Relaxed crystal structures

UAs (Pm-3m), relaxed in r2SCAN:
{"group": "Pm-3m", "cell": {"a": 3.54}, "sites": [["U", "1a", 0, 0, 0], ["As", "1b", 0.5, 0.5, 0.5]]}

UAs2 (P4/nmm), relaxed in r2SCAN:
{"group": "P4/nmm", "origin": 2, "cell": {"a": 3.975, "c": 8.34}, "sites": [["U", "2c", 0.25, 0.25, 0.2808], ["As", "2a", 0.75, 0.25, 0], ["As", "2c", 0.25, 0.25, 0.6387]]}

U3As2N2 (R-3m), relaxed in r2SCAN:
{"group": "R-3m", "cell": {"a": 3.893, "c": 31.408}, "sites": [["U", "3a", 0, 0, 0], ["U", "6c", 0, 0, 0.2114], ["As", "6c", 0, 0, 0.3914], ["N", "6c", 0, 0, 0.1392]]}

UAsN (P4/nmm), relaxed in r2SCAN:
{"group": "P4/nmm", "origin": 2, "cell": {"a": 3.794, "c": 6.937}, "sites": [["U", "2c", 0.25, 0.25, 0.173], ["N", "2a", 0.75, 0.25, 0], ["As", "2c", 0.25, 0.25, 0.6125]]}

U2AsS (R-3m), relaxed in r2SCAN:
{"group": "R-3m", "cell": {"a": 3.962, "c": 20.848}, "sites": [["U", "6c", 0, 0, 0.2468], ["As", "3a", 0, 0, 0], ["S", "3b", 0, 0, 0.5]]}

U3As2P (P-3m1), relaxed in r2SCAN:
{"group": "P-3m1", "cell": {"a": 4.022, "c": 10.538}, "sites": [["P", "1a", 0, 0, 0], ["U", "2d", "1/3", "2/3", 0.1587], ["As", "2d", "1/3", "2/3", 0.6706], ["U", "1b", 0, 0, 0.5]]}

U3As2N3 (P3m1), relaxed in r2SCAN:
{"group": "P3m1", "cell": {"a": 3.798, "c": 11.033}, "sites": [["U", "1a", 0, 0, 0], ["N", "1c", "2/3", "1/3", -0.0062], ["As", "1b", "1/3", "2/3", 0.1899], ["U", "1c", "2/3", "1/3", 0.3631], ["N", "1a", 0, 0, 0.4185], ["N", "1c", "2/3", "1/3", 0.5701], ["U", "1a", 0, 0, 0.6236], ["As", "1b", "1/3", "2/3", 0.8017]]}

U2AsP (R-3m), relaxed in PBE:
{"group": "R-3m", "cell": {"a": 3.915, "c": 20.598}, "sites": [["U", "6c", 0, 0, 0.2458], ["As", "3a", 0, 0, 0], ["P", "3b", 0, 0, 0.5]]}
